Relaxed structures: Pmmn Ag3Sn(001) on Fm-3m ZrN(100)

3 cells of Ag3Sn(001) on 8 of ZrN(100), with [100] along [001]; the film is strained by +1.4% and −3.9% in the plane and +1.7% along its normal. The learned potential PET-MAD placed the film on the substrate, for up to three pairs of terminations. DFT then relaxed up to 6 Å on each side of the interface, with the rest of the substrate held and the rest of the film rigid, and the same atoms of each slab alone.

The strained slab of Pmmn Ag3Sn(001) alone (54 Ag and 18 Sn atoms), relaxed in r2SCAN+rVV10:
72
Lattice="3.2387 3.2387 0 -12.9546 12.9546 0 0 0 28" pbc="T T F"
Sn -2.284 4.221 6.869
Sn -6.602 8.539 6.869
Sn -10.921 12.858 6.871
Ag -0.125 2.062 7.234
Ag -4.444 6.381 7.233
Ag -8.762 10.698 7.233
Ag 0.372 4.804 7.894
Ag -1.702 6.878 7.893
Ag -3.946 9.122 7.894
Ag -6.02 11.196 7.893
Ag -8.264 13.44 7.894
Ag -10.338 15.514 7.894
Ag -1.237 3.174 9.611
Ag -3.333 5.27 9.61
Ag -5.555 7.491 9.611
Ag -7.651 9.587 9.61
Ag -9.872 11.809 9.611
Ag -11.969 13.906 9.611
Sn 1.493 3.682 10.463
Ag -0.666 5.841 10.477
Sn -2.825 8 10.463
Ag -4.984 10.159 10.477
Sn -7.142 12.318 10.463
Ag -9.301 14.476 10.477
Ag -0.127 2.063 12.289
Sn -2.286 4.222 12.258
Ag -4.445 6.382 12.289
Sn -6.604 8.54 12.258
Ag -8.763 10.7 12.289
Sn -10.922 12.859 12.258
Ag 2.573 2.601 13.146
Ag 0.412 4.764 13.147
Ag -1.745 6.92 13.146
Ag -3.906 9.082 13.147
Ag -6.064 11.238 13.146
Ag -8.224 13.4 13.147
Ag 0.953 0.985 14.858
Ag -1.205 3.141 14.858
Ag -3.366 5.303 14.858
Ag -5.523 7.459 14.858
Ag -7.684 9.622 14.858
Ag -9.841 11.777 14.858
Sn 1.493 3.682 15.747
Ag -0.666 5.841 15.716
Sn -2.825 8 15.747
Ag -4.985 10.159 15.716
Sn -7.144 12.319 15.747
Ag -9.303 14.478 15.716
Ag -0.128 2.061 17.549
Sn -2.288 4.223 17.488
Ag -4.447 6.379 17.549
Sn -6.606 8.541 17.488
Ag -8.765 10.697 17.549
Sn -10.924 12.859 17.488
Ag 2.553 2.623 18.368
Ag 0.431 4.742 18.365
Ag -1.765 6.941 18.368
Ag -3.887 9.061 18.365
Ag -6.083 11.259 18.368
Ag -8.205 13.379 18.365
Ag 0.928 1.01 20.125
Ag -1.178 3.115 20.123
Ag -3.391 5.328 20.125
Ag -5.496 7.433 20.123
Ag -7.709 9.646 20.125
Ag -9.814 11.751 20.123
Ag -0.665 5.84 20.786
Ag -4.983 10.158 20.786
Ag -9.301 14.476 20.786
Sn 1.49 3.685 21.024
Sn -2.828 8.004 21.024
Sn -7.146 12.322 21.024
